Relaxed structures: Pbcn Rh2O3(100) on R-3c Ga2O3(01-12)

1 cell of Rh2O3(100) on 1 of Ga2O3(01-12), with [010] along [2-1-10]; the film is strained by −1.1% and −3.7% in the plane and +2.1% along its normal. The learned potential PET-MAD placed the film on the substrate, for up to three pairs of terminations. DFT then relaxed up to 6 Å on each side of the interface, with the rest of the substrate held and the rest of the film rigid, and the same atoms of each slab alone.

The interface (20 Ga, 72 O and 28 Rh atoms), relaxed in r2SCAN+rVV10:
120
Lattice="4.9855 0 0 0 5.3197 0 0 0 56" pbc="T T F"
O 1.763 0.865 6.693
O 0.734 3.525 6.694
Ga 2.32 2.64 7.119
Ga 0.178 5.299 7.118
O 4.029 1.434 7.682
O 3.454 4.095 7.682
Ga 2.539 0.275 8.494
Ga 4.943 2.933 8.494
O 1.713 2.186 8.925
O 0.785 4.846 8.925
O 3.261 0.429 10.279
O 4.22 3.087 10.278
Ga 0.003 4.985 10.648
Ga 2.491 2.326 10.65
O 0.98 1.133 11.407
O 1.513 3.793 11.407
Ga 0 2.605 12.171
Ga 2.493 5.265 12.171
O 3.249 1.842 12.509
O 4.229 4.502 12.509
O 1.736 0.101 13.936
O 0.756 2.76 13.936
Ga 2.493 1.997 14.274
Ga 0 4.657 14.274
O 4.005 0.809 15.038
O 3.473 3.469 15.038
Ga 0 2.281 15.802
Ga 2.493 4.941 15.802
O 1.736 1.518 16.14
O 0.756 4.178 16.14
O 4.229 2.437 17.567
O 3.249 5.097 17.567
Ga 2.493 1.674 17.905
Ga 0 4.333 17.905
O 0.979 0.483 18.662
O 1.513 3.142 18.662
Ga 4.985 1.951 19.423
Ga 2.493 4.61 19.423
O 3.251 1.192 19.769
O 4.227 3.852 19.769
O 0.756 2.102 21.177
O 1.736 4.762 21.177
Ga 2.494 1.35 21.526
Ga 4.983 4.01 21.526
O 4.004 0.15 22.306
O 3.473 2.81 22.306
Ga 0.012 1.626 23.034
Ga 2.48 4.286 23.034
O 1.728 0.847 23.353
O 0.764 3.507 23.353
O 4.279 1.801 24.838
O 3.199 4.461 24.838
Rh 2.48 0.969 25.242
Rh 0.011 3.629 25.242
O 1.523 2.524 25.995
O 0.969 5.184 25.995
Rh 4.985 1.389 26.8
Rh 2.493 4.049 26.801
O 3.176 0.656 27.151
O 4.301 3.316 27.151
O 0.688 0.645 28.563
O 1.803 3.305 28.563
Rh 2.49 1.411 28.914
Rh 0.002 4.07 28.915
O 4.017 2.562 29.703
O 3.46 5.222 29.704
Rh 4.984 1.054 30.492
Rh 2.493 3.713 30.492
O 1.801 1.818 30.828
O 0.69 4.475 30.83
O 4.295 1.815 32.265
O 3.184 4.474 32.266
Rh 2.492 1.053 32.601
Rh 0 3.711 32.603
O 1.521 2.558 33.394
O 0.969 5.217 33.393
Rh 4.982 1.403 34.187
Rh 2.491 4.062 34.188
O 3.178 0.643 34.527
O 4.293 3.299 34.53
O 0.685 0.642 35.96
O 1.8 3.302 35.96
Rh 2.489 1.405 36.3
Rh 4.983 4.063 36.302
O 4.012 2.558 37.093
O 3.461 5.22 37.095
Rh 4.984 1.054 37.885
Rh 2.493 3.713 37.886
O 1.801 1.818 38.221
O 0.69 4.475 38.223
O 4.295 1.815 39.658
O 3.184 4.474 39.658
Rh 2.492 1.053 39.994
Rh 0 3.711 39.996
O 1.521 2.558 40.787
O 0.969 5.217 40.786
Rh 4.982 1.403 41.58
Rh 2.491 4.062 41.581
O 3.178 0.643 41.92
O 4.293 3.299 41.922
O 0.685 0.642 43.353
O 1.8 3.302 43.353
Rh 2.489 1.405 43.693
Rh 4.983 4.063 43.695
O 4.011 2.556 44.487
O 3.461 5.216 44.487
Rh 0.003 1.044 45.276
Rh 2.485 3.704 45.277
O 1.798 1.818 45.609
O 0.687 4.476 45.611
O 4.298 1.782 47.051
O 3.175 4.438 47.051
Rh 2.477 1.034 47.416
Rh 0.01 3.693 47.417
O 1.528 2.55 48.245
O 0.958 5.214 48.242
Rh 4.919 1.433 48.954
Rh 2.549 4.092 48.953
O 3.168 0.611 49.29
O 4.303 3.274 49.291

The strained slab of Pbcn Rh2O3(100) alone (42 O and 28 Rh atoms), relaxed in r2SCAN+rVV10:
70
Lattice="4.9855 0 0 0 5.3197 0 0 0 38.4" pbc="T T F"
O 4.294 1.847 7.032
O 3.179 4.507 7.032
Rh 2.549 1.014 7.377
Rh 4.924 3.674 7.377
O 1.524 2.554 8.089
O 0.964 5.214 8.089
Rh 0.013 1.414 8.896
Rh 2.475 4.074 8.896
O 3.174 0.673 9.257
O 4.3 3.333 9.257
O 0.695 0.644 10.687
O 1.793 3.304 10.687
Rh 2.484 1.418 11.021
Rh 0.004 4.078 11.022
O 4.016 2.565 11.807
O 3.457 5.226 11.808
Rh 4.982 1.054 12.6
Rh 2.491 3.713 12.601
O 1.8 1.817 12.936
O 0.688 4.474 12.938
O 4.293 1.815 14.373
O 3.182 4.474 14.373
Rh 2.49 1.053 14.709
Rh 4.983 3.711 14.711
O 1.519 2.557 15.502
O 0.967 5.217 15.501
Rh 4.98 1.402 16.295
Rh 2.489 4.062 16.296
O 3.177 0.642 16.635
O 4.291 3.298 16.638
O 0.683 0.641 18.068
O 1.798 3.301 18.068
Rh 2.487 1.404 18.408
Rh 4.981 4.062 18.41
O 4.01 2.557 19.201
O 3.459 5.22 19.203
Rh 4.982 1.054 19.993
Rh 2.491 3.713 19.994
O 1.8 1.817 20.329
O 0.688 4.474 20.331
O 4.293 1.815 21.766
O 3.182 4.474 21.767
Rh 2.49 1.053 22.102
Rh 4.983 3.711 22.104
O 1.519 2.557 22.895
O 0.967 5.217 22.894
Rh 4.98 1.402 23.688
Rh 2.489 4.062 23.689
O 3.177 0.642 24.028
O 4.291 3.298 24.031
O 0.683 0.641 25.461
O 1.798 3.301 25.461
Rh 2.487 1.404 25.801
Rh 4.981 4.062 25.803
O 4.009 2.555 26.595
O 3.459 5.215 26.595
Rh 0.001 1.043 27.384
Rh 2.483 3.703 27.385
O 1.796 1.817 27.717
O 0.685 4.475 27.719
O 4.296 1.782 29.159
O 3.173 4.438 29.159
Rh 2.475 1.033 29.524
Rh 0.009 3.693 29.526
O 1.526 2.549 30.353
O 0.956 5.213 30.35
Rh 4.918 1.432 31.062
Rh 2.547 4.091 31.061
O 3.167 0.61 31.398
O 4.301 3.273 31.399
